Relaxed structures: amorphous B56La37Si7 oxide

A learned potential made each cell by melting and quenching, and DFT then relaxed it at 0 K.

A cell of the glass, with its volume free (B22La14O60Si3), relaxed in r2SCAN+rVV10:
99
Lattice="10.9868 0 0 0 10.9868 0 0 0 10.9868" pbc="T T T"
B 9.176 8.013 0.02
O 2.878 5.728 0.051
O 1.501 9.089 0.06
O 10.498 7.825 0.345
O 8.411 9.107 0.529
La 5.719 3.059 0.806
B 0.683 8.442 0.894
La 9.003 0.719 1.012
O 4.875 10.2 1.111
B 3.342 6.301 1.231
O 4.08 7.422 1.244
O 6.283 5.548 1.297
O 0.253 1.294 1.518
B 4.17 0.17 1.864
O 7.163 1.567 1.981
B 8.395 8.981 1.974
O 2.859 0.041 2.094
O 0.967 8.253 2.226
O 7.456 8.069 2.334
O 3.873 3.567 2.375
O 4.904 1.154 2.472
O 2.944 5.791 2.454
B 6.622 5.344 2.57
O 9.291 9.693 2.635
B 0.302 1.999 2.69
O 10.566 3.206 2.698
O 6.791 3.955 2.935
B 3.035 4.469 2.94
B 6.343 1.068 3.006
La 3.2 8.684 3.054
O 6.679 10.746 3.453
O 6.853 6.172 3.626
B 7.084 7.619 3.699
O 0.919 1.546 3.831
B 10.314 3.972 3.827
O 10.32 5.348 3.877
B 6.48 3.295 4.097
O 2.315 4.122 4.053
O 5.819 8.32 4.052
La 3.301 1.776 4.227
O 6.22 1.988 4.18
La 10.608 8.277 4.186
Si 5.795 9.902 4.517
O 4.237 10.339 4.48
O 8.174 7.778 4.665
O 10.023 3.364 5.045
O 1.978 8.37 5.076
O 6.457 4.042 5.266
O 10.068 10.157 5.458
La 8.548 5.448 5.589
La 1.177 5.057 5.845
La 10.811 1.178 5.943
O 6.369 10.04 6.019
O 4.372 3.193 6.108
O 2.858 6.479 6.23
B 2.514 7.78 6.201
O 2.33 1.004 6.331
B 5.482 3.912 6.253
O 10.535 6.945 6.279
La 8.402 9.144 6.671
O 5.828 4.657 7.365
O 2.757 8.52 7.407
O 8.074 6.721 7.506
B 2.015 0.482 7.572
O 9.878 4.647 7.62
O 1.686 3.663 7.7
O 8.442 2.768 7.91
La 5.017 9.99 7.942
O 0.743 0.42 8.008
O 6.157 1.342 8.083
B 9.574 3.486 8.25
O 8.603 0.194 8.346
B 7.036 7.054 8.309
La 3.955 2.482 8.38
O 6.665 8.341 8.404
O 3.051 0.265 8.492
La 10.352 6.854 8.64
B 3.01 7.875 8.649
O 9.843 9.183 8.609
Si 7.631 1.54 8.73
B 5.786 4.915 8.721
O 2.038 6.92 9.047
O 6.314 6.129 9.096
B 9.629 10.451 9.067
O 10.484 2.969 9.172
Si 1.039 3.54 9.185
O 4.082 8.189 9.35
O 5.241 4.075 9.615
O 0.939 5.079 9.83
O 2.065 2.637 10.02
B 2.026 5.932 10.021
O 6.004 10.199 10.074
O 8.537 7.119 10.248
O 10.192 10.979 10.171
O 7.645 1.876 10.305
La 1.586 0.346 10.675
O 4.57 1.109 10.678
B 5.194 10.894 10.882
La 6.061 7.851 10.982

A cell of the glass, with its volume free (B23La15O63Si3), relaxed in r2SCAN+rVV10:
104
Lattice="11.2018 0 0 0 11.2018 0 0 0 11.2018" pbc="T T T"
O 8.56 10.355 0.116
O 3.44 4.499 0.421
O 11.128 0.644 0.645
La 7.434 1.242 0.58
La 2.071 6.431 0.651
O 4.571 7.172 0.77
O 3.002 10.636 0.891
O 9.718 8.091 1.135
O 1.313 8.897 1.082
O 11.084 6.069 1.237
La 5.321 5.02 1.34
B 2.193 9.702 1.651
B 10.37 7.055 1.754
La 5.033 9.185 1.778
B 10.696 1.04 1.949
O 6.981 2.84 2.188
O 9.37 0.834 2.277
O 6.577 11.078 2.301
La 8.806 9.584 2.733
O 0.344 1.647 2.787
O 3.346 2.089 2.806
O 2.613 9.651 2.944
O 2.253 6.931 3.052
O 6.94 8.137 3.067
O 3.062 4.771 3.244
O 10.264 7.199 3.191
B 6.229 2.651 3.29
O 5.282 3.67 3.609
B 6.283 0.109 3.728
Si 3.657 3.344 3.721
B 2.396 5.838 3.85
O 0.016 9.997 3.866
O 4.892 10.736 4.033
La 2.252 0.567 4.07
O 6.152 1.53 4.077
O 8.237 5.883 4.161
La 9.694 2.502 4.263
B 6.371 8.093 4.282
Si 9.843 6.14 4.352
O 4.994 8.371 4.352
O 10.536 4.691 4.465
O 7.279 10.604 4.509
B 4.438 9.611 4.688
O 7.683 3.659 4.762
B 7.456 4.974 4.835
La 1.411 8.245 4.843
B 10.606 10.598 4.908
O 1.95 5.871 5.135
O 3.126 3.044 5.219
O 11.127 0.628 5.304
O 9.405 10.115 5.352
O 6.958 7.771 5.494
O 3.356 9.645 5.479
O 6.437 5.435 5.669
O 10.259 6.947 5.697
B 8.13 10.974 5.672
O 8.396 1.15 5.772
O 11.13 2.671 6.334
B 6.724 6.65 6.299
O 2.745 1.088 6.432
B 3.34 2.301 6.415
B 0.008 1.354 6.543
La 6.486 2.478 6.528
La 0.381 4.947 6.777
O 1.002 9.769 6.75
O 7.673 10.309 6.909
O 5.632 0.342 7.044
O 4.142 2.854 7.356
La 8.983 8.241 7.424
B 6.375 10.45 7.404
O 7.005 6.741 7.596
B 0.18 10.421 7.611
O 0.125 0.64 7.679
La 3.499 10.363 7.834
O 7.892 3.552 7.94
O 1.809 6.609 7.932
O 5.823 9.499 8.19
O 10.692 6.705 8.298
O 10.465 9.779 8.38
B 3.123 6.768 8.49
O 3.67 8.009 8.461
O 10.084 3.847 8.79
B 0.719 6.977 8.783
B 8.728 3.608 8.969
O 1.21 3.844 9.053
O 3.77 5.727 9.062
B 0.009 3.455 9.501
La 5.781 7.44 9.545
La 3.547 3.305 9.679
O 8.248 8.562 9.723
O 1.776 10.466 9.719
O 4.014 0.672 9.878
O 1.014 7.485 9.992
O 8.214 3.438 10.273
B 6.9 3.967 10.432
Si 2.702 0.184 10.647
O 10.96 2.629 10.604
O 6.658 5.297 10.551
La 10.854 9.372 10.625
O 5.919 3.049 10.723
B 7.765 9.383 10.695
O 1.902 1.632 10.935
B 0.555 1.67 11.126
O 6.452 9.272 11.132

A cell of the glass, with its volume free (B21La15O60Si3), relaxed in r2SCAN+rVV10:
99
Lattice="11.0199 0 0 0 11.0199 0 0 0 11.0199" pbc="T T T"
O 0.649 0.618 0.037
B 5.954 1.439 0.224
O 7.106 2.226 0.152
La 6.61 9.387 0.201
B 3.424 5.225 0.356
B 4.208 7.61 0.486
B 2.647 9.371 0.689
O 9.301 2.415 1.048
O 3.688 6.418 1.011
O 5.68 0.506 1.141
La 0.821 3.102 1.12
O 3.35 4.089 1.196
O 10.773 7.455 1.218
B 1.023 0.217 1.269
B 7.946 2.465 1.269
O 3.728 8.699 1.293
O 0.867 5.341 1.468
O 1.93 10.189 1.565
B 0.276 6.421 1.945
O 0.713 0.976 2.386
O 6.149 8.456 2.396
O 7.414 2.593 2.485
B 3.731 4.089 2.54
O 7.88 10.601 2.729
B 8.85 9.658 2.935
B 7.149 7.807 3.041
O 8.474 8.298 3.016
O 4.678 4.845 3.072
O 10.106 10.041 3.141
O 2.984 3.114 3.276
La 9.469 1.435 3.433
O 0.231 6.653 3.365
O 10.974 3.366 3.573
O 8.97 4.75 3.559
La 4.336 7.272 3.629
La 5.759 10.967 3.657
O 6.924 6.713 3.797
O 2.078 8.099 3.762
B 3.738 2.142 3.934
B 1.518 6.868 3.913
O 5.055 2.221 4.06
B 10.12 4.295 4.128
La 6.726 4.13 4.169
La 1.128 10.16 4.27
O 3.075 0.982 4.393
O 2.253 5.884 4.474
O 4.81 9.217 4.792
La 9.262 6.815 4.931
O 7.775 2.159 5.071
O 10.434 4.793 5.389
O 10.557 0.928 5.545
La 1.537 3.936 5.605
O 10.607 8.834 5.601
B 2.86 0.966 5.844
O 5.242 6.065 5.917
O 6.432 0.117 6.064
O 7.554 5.522 6.218
O 2.436 10.812 6.33
Si 7.346 1.399 6.424
O 2.989 2.19 6.414
B 6.531 6.418 6.44
B 10.122 0.988 6.826
B 4.099 6.189 6.767
O 3.331 5.089 6.974
O 6.764 7.545 7.139
La 5.054 9.395 7.092
O 8.739 1.018 7.202
Si 10.669 8.503 7.177
O 10.16 6.936 7.253
O 3.76 7.375 7.318
O 6.496 2.424 7.428
O 1.107 8.658 7.844
O 10.924 1.09 7.933
O 1.187 4.143 8.033
O 9.602 9.413 8.042
B 6.955 3.555 8.188
O 3.952 0.51 8.393
La 3.954 3.222 8.442
O 6.057 4.49 8.54
O 8.269 3.636 8.564
La 8.485 6.037 8.632
La 1.777 6.499 8.653
La 1.681 10.888 8.898
B 1.013 3.315 9.126
B 4.968 0.456 9.277
O 5.816 10.43 9.296
O 2.013 2.44 9.518
Si 9.224 9.265 9.624
La 9.289 1.767 9.659
O 10.932 3.429 9.947
O 8.174 8.041 9.891
O 10.767 6.583 9.97
O 5.131 1.586 10.111
O 3.181 5.119 10.07
O 8.563 10.595 10.235
O 2.432 9.204 10.403
O 10.58 8.918 10.454
O 5.128 7.713 10.581
B 10.718 7.592 10.867

A cell of the glass, with its volume free (B23La15O61Si2), relaxed in r2SCAN+rVV10:
101
Lattice="10.9255 0 0 0 10.9255 0 0 0 10.9255" pbc="T T T"
O 10.407 5.79 0.053
La 6.572 0.653 0.315
O 9.069 10.698 0.334
La 10.903 1.615 0.576
O 1.632 6.516 0.676
O 1.352 3.525 0.881
O 5.37 6.642 1.082
O 3.044 0.151 1.158
O 3.641 3.24 1.253
La 1.381 8.895 1.323
O 3.911 8.919 1.349
B 8.92 9.744 1.405
O 9.737 8.675 1.494
B 4.098 10.264 1.599
B 2.415 3.348 1.734
La 5.547 4.408 1.919
O 7.694 2.214 2.017
O 9.83 3.31 2.033
O 5.228 10.684 2.206
B 8.518 3.273 2.278
O 7.952 10.035 2.322
La 0.28 5.248 2.352
O 0.401 10.862 2.394
O 7.836 4.409 2.826
La 5.297 7.88 3.004
O 2.041 3.516 3.086
O 0.63 7.534 3.237
O 7.346 6.693 3.341
B 8.221 5.661 3.374
O 4.253 5.717 3.484
O 5.159 2.503 3.614
B 0.328 0.15 3.739
O 9.486 5.847 3.816
La 9.3 8.337 3.847
La 6.996 0.946 3.891
B 1.823 7.387 3.882
O 2.762 8.352 3.918
O 2.979 1.531 4.007
O 0.033 1.504 4.055
B 4.372 1.565 4.214
B 2.3 2.694 4.161
O 2.072 6.075 4.384
B 3.462 5.704 4.551
O 0.391 10.141 4.737
O 4.918 0.596 5.013
O 8.544 10.366 5.093
O 9.153 2.352 5.248
B 10.425 1.834 5.261
O 6.517 9.223 5.289
O 1.9 3.132 5.395
O 4.915 7.611 5.588
O 3.832 5.452 5.848
B 7.518 9.958 5.935
O 7.012 2.113 6.149
B 5.448 8.771 6.089
La 2.542 9.409 6.206
O 9.075 7.93 6.253
O 0.175 1.539 6.439
B 8.279 2.423 6.366
O 0.486 7.708 6.367
B 4.356 6.66 6.616
B 10.145 7.165 6.612
Si 1.734 2.116 6.743
O 2.804 0.944 6.888
La 1.572 5.624 7.058
O 4.862 9.477 7.069
La 9.981 10.03 7.053
O 7.503 10.345 7.201
O 10.071 5.945 7.251
O 3.233 7.268 7.283
O 5.503 6.249 7.417
La 5.362 0.89 7.536
O 8.888 2.715 7.578
O 1.673 3.242 7.883
O 1.15 9.83 8.084
B 5.46 5.456 8.507
O 4.887 2.881 8.747
O 6.528 4.572 8.827
Si 8.75 1.901 8.999
O 9.762 0.576 9.106
O 7.239 1.388 9.134
La 8.925 5.345 9.205
O 4.427 5.527 9.404
O 1.275 5.567 9.397
O 9.052 9.162 9.366
B 1.303 9.607 9.406
B 5.875 3.466 9.501
O 7.623 7.238 9.476
B 7.773 8.566 9.699
La 2.901 3.659 9.829
O 2.346 8.997 10.001
B 9.709 10.26 10.005
O 4.423 0.361 10.147
O 9.304 2.924 10.112
La 4.678 7.845 10.171
O 6.75 9.316 10.239
O 2.166 1.351 10.266
O 0.222 9.985 10.304
B 0.81 6.002 10.611
B 3.215 0.625 10.743
O 6.101 3.236 10.807

A cell of the glass, with its volume free (B22La14O60Si3), relaxed in r2SCAN+rVV10:
99
Lattice="10.7648 0 0 0 10.7648 0 0 0 10.7648" pbc="T T T"
Si 7.5 4.827 0.051
O 0.792 0.691 0.28
B 0.249 7.396 0.415
B 8.529 7.352 0.424
B 3.437 3.172 0.635
La 5.894 9.375 0.591
O 7.545 6.355 0.687
O 10.629 3.143 0.755
O 9.771 6.948 0.894
O 8.247 3.819 1.026
O 2.882 4.287 1.124
O 1.389 7.264 1.095
O 3.325 1.974 1.331
O 5.7 1.584 1.382
B 4.442 1.119 1.48
O 4.307 7.635 1.541
O 9.038 1.562 1.591
B 9.389 2.96 1.618
O 4.242 10.584 1.87
O 9.391 10.085 2.317
La 2.46 9.245 2.417
B 9.062 0.661 2.641
O 7.07 9.523 2.639
B 4.694 7.272 2.805
B 8.418 9.208 2.781
O 9.676 3.528 2.887
La 1.264 3.838 2.864
La 8.52 5.544 2.992
O 5.664 6.276 3.015
O 8.693 8.048 3.44
O 0.016 5.923 3.508
La 6.502 1.808 3.553
O 2.383 5.784 3.62
B 1.239 6.528 3.641
O 6.497 4.214 3.745
O 8.613 0.958 3.871
O 4.282 8.035 3.86
B 5.613 5.214 3.978
O 1.33 7.838 4.092
O 2.93 0.269 4.342
B 3.013 1.724 4.472
O 4.189 2.371 4.483
O 1.788 2.34 4.612
La 6.537 8.518 4.922
O 4.797 5.335 5.063
O 5.828 10.714 5.098
O 7.94 6.318 5.19
La 10.154 7.73 5.535
O 10.609 10.219 5.486
B 3.041 10.539 5.643
La 3.085 6.89 5.797
O 2.964 9.242 5.984
B 9.382 10.41 6.039
O 8.427 9.398 6.116
O 6.49 1.907 6.232
O 0.897 5.73 6.228
B 6.034 0.611 6.252
B 7.9 5.565 6.313
La 4.78 3.582 6.649
O 7.117 4.528 6.645
O 3.08 0.741 6.652
B 0.739 4.5 6.73
La 0.8 1.465 6.752
O 10.438 3.639 6.755
O 9.253 0.715 6.936
O 5.232 7.82 6.881
O 8.798 6.033 7.335
O 1.948 3.861 7.378
O 5.698 0.01 7.46
O 10.716 8.391 7.703
La 8.205 2.648 7.833
O 4.47 5.64 8.12
Si 5.392 6.976 8.252
La 3.462 9.681 8.35
B 8.019 5.883 8.452
O 2.114 7.637 8.511
O 6.952 6.685 8.654
B 0.804 7.951 8.657
B 6.089 0.234 8.796
O 5.961 2.991 8.755
B 1.619 3.901 8.789
O 1.211 10.616 8.859
O 7.382 0.372 9.131
La 9.409 10.016 9.088
O 1.368 2.634 9.317
O 9.751 1.689 9.382
O 8.322 4.896 9.381
O 1.492 5.029 9.441
O 4.854 7.88 9.508
O 5.087 0.034 9.694
B 5.355 3.487 9.843
O 0.144 7.99 9.929
O 4.055 3.172 10.144
B 1.523 10.59 10.219
Si 0.205 2.073 10.349
La 3.155 6.249 10.426
O 5.934 4.486 10.645
O 8.19 8.529 10.67
O 2.441 9.746 10.718

A cell of the glass, with its volume free (B22La14O60Si3), relaxed in r2SCAN+rVV10:
99
Lattice="10.9756 0 0 0 10.9756 0 0 0 10.9756" pbc="T T T"
O 5.73 10.023 0.328
B 6.91 10.804 0.26
B 2.449 4.534 0.493
O 5.516 6.339 0.475
O 6.832 4.301 0.621
O 1.104 4.136 0.668
O 7.057 0.993 0.858
O 2.335 8.236 0.873
B 6.323 5.511 1.149
O 3.413 4.015 1.304
Si 0.103 5.336 1.289
La 4.983 2.317 1.382
B 4.96 10.021 1.542
O 9.017 7.652 1.623
La 0.325 8.867 1.753
O 4.257 0.105 1.923
O 10.356 0.724 1.931
La 3.492 6.639 2.006
La 8.757 2.362 2.054
O 9.863 4.642 2.091
O 5.085 8.846 2.268
O 0.879 6.286 2.398
O 6.632 5.785 2.459
O 1.476 10.764 2.524
B 0.521 0.753 2.616
O 8.171 9.621 2.588
B 8.55 8.274 2.711
O 6.464 3.553 3.232
B 6.948 4.879 3.446
O 0.883 1.754 3.564
O 7.73 0.759 3.693
B 7.95 10.417 3.712
Si 5.061 8.692 3.93
O 4.867 1.988 3.969
O 8.693 7.741 3.997
O 4.336 5.113 4.093
La 2.98 0.348 4.242
B 0.158 2.761 4.171
O 9.837 2.98 4.157
O 3.691 7.845 4.157
B 5.785 2.917 4.338
La 10.069 5.601 4.281
O 6.356 7.9 4.397
O 7.696 5.163 4.511
O 4.942 10.119 4.638
O 0.964 3.753 4.783
B 7.644 8.277 4.95
O 7.842 9.754 4.938
B 4.643 5.506 5.244
O 1.625 9.703 5.415
O 6.206 3.094 5.609
B 2.016 3.562 5.626
La 6.434 0.593 5.84
O 2.476 2.279 5.864
O 0.401 6.882 6.061
O 2.548 4.674 6.21
La 2.681 7.688 6.327
O 7.753 7.761 6.298
O 5.004 5.973 6.381
O 10.563 10.336 6.436
B 0.852 9.751 6.553
O 9.656 5.395 6.727
O 3.8 0.543 6.751
O 8.826 0.846 6.949
B 3.406 1.836 6.851
La 7.344 4.868 6.905
B 10.523 6.445 7.047
B 9.543 10.65 7.231
B 6.944 8.24 7.337
O 6.334 9.478 7.327
B 2.145 4.83 7.562
O 1.342 9.209 7.696
O 3.863 2.72 7.755
O 8.663 3.066 7.835
B 8.674 1.757 8.03
O 6.147 1.333 8.097
O 1.307 3.95 8.107
O 2.591 6.003 8.097
O 10.527 6.808 8.375
O 6.821 7.378 8.411
O 9.158 9.973 8.399
Si 5.206 2.515 8.722
O 5.822 4.009 8.732
O 3.835 8.284 8.653
La 4.74 10.314 8.835
La 10.336 4.348 9.168
La 4.816 6.164 9.186
O 8.756 1.165 9.295
B 8.599 10.797 9.369
La 1.52 7.717 9.682
O 8.075 5.38 9.808
O 4.653 1.856 10.102
La 8.862 7.668 10.134
O 7.816 10.188 10.322
O 10.728 8.918 10.621
B 7.933 4.338 10.678
O 2.751 5.66 10.744
O 8.864 3.377 10.811
O 10.686 6.135 10.905
